Relaxed crystal structures

MgVSiO4 (Imma), relaxed in r2SCANh:
{"group": "Imma", "cell": {"a": 5.61, "b": 5.856, "c": 8.187}, "sites": [["Mg", "4a", 0, 0, 0], ["Si", "4e", 0, 0.25, 0.6239], ["V", "4c", 0.25, 0.25, 0.25], ["O", "8h", 0, -0.0212, 0.2587], ["O", "8i", 0.2601, 0.25, -0.007]]}

MgAlVO4 (Imma), relaxed in r2SCAN+U:
{"group": "Imma", "cell": {"a": 5.845, "b": 5.746, "c": 8.422}, "sites": [["Al", "4a", 0, 0, 0], ["Mg", "4e", 0, 0.25, 0.6243], ["V", "4c", 0.25, 0.25, 0.25], ["O", "8h", 0, 0.0155, 0.2286], ["O", "8i", 0.2196, 0.25, 0.0062]]}

LiMgVO4 (Imma), relaxed in r2SCAN+U:
{"group": "Imma", "cell": {"a": 5.96, "b": 5.756, "c": 8.148}, "sites": [["Li", "4a", 0, 0, 0], ["V", "4e", 0, 0.25, 0.6277], ["Mg", "4c", 0.25, 0.25, 0.25], ["O", "8h", 0, 0.0006, 0.2502], ["O", "8i", 0.268, 0.25, -0.0066]]}

MgVSiO4 (Pnma), relaxed in r2SCAN+U:
{"group": "Pnma", "cell": {"a": 10.311, "b": 5.971, "c": 4.84}, "sites": [["V", "4a", 0, 0, 0], ["Mg", "4c", 0.2775, 0.25, 0.9889], ["Si", "4c", 0.0981, 0.25, 0.4296], ["O", "4c", 0.1013, 0.25, 0.7638], ["O", "4c", 0.4494, 0.25, 0.1989], ["O", "8d", 0.1655, 0.034, 0.2782]]}

MgVSiO4 (Imma), relaxed in r2SCAN+U:
{"group": "Imma", "cell": {"a": 5.678, "b": 11.708, "c": 8.356}, "sites": [["Mg", "4a", 0, 0, 0], ["Mg", "4e", 0, 0.25, 0.9722], ["V", "8g", 0.25, 0.1222, 0.25], ["Si", "8h", 0, 0.1229, 0.6168], ["O", "4e", 0, 0.25, 0.2164], ["O", "4e", 0, 0.25, 0.7153], ["O", "8h", 0, 0.982, 0.2545], ["O", "16j", 0.2599, 0.1235, 0.9911]]}

MgVSiO4 (P4122), relaxed in r2SCAN+U:
{"group": "P4_122", "cell": {"a": 5.775, "c": 8.137}, "sites": [["V", "4a", 0, 0.2408, 0], ["Mg", "4b", 0.5, 0.2457, 0], ["Si", "4c", 0.2573, 0.2573, 0.375], ["O", "8d", 0.0213, 0.2561, 0.2603], ["O", "8d", 0.4901, 0.2545, 0.2556]]}
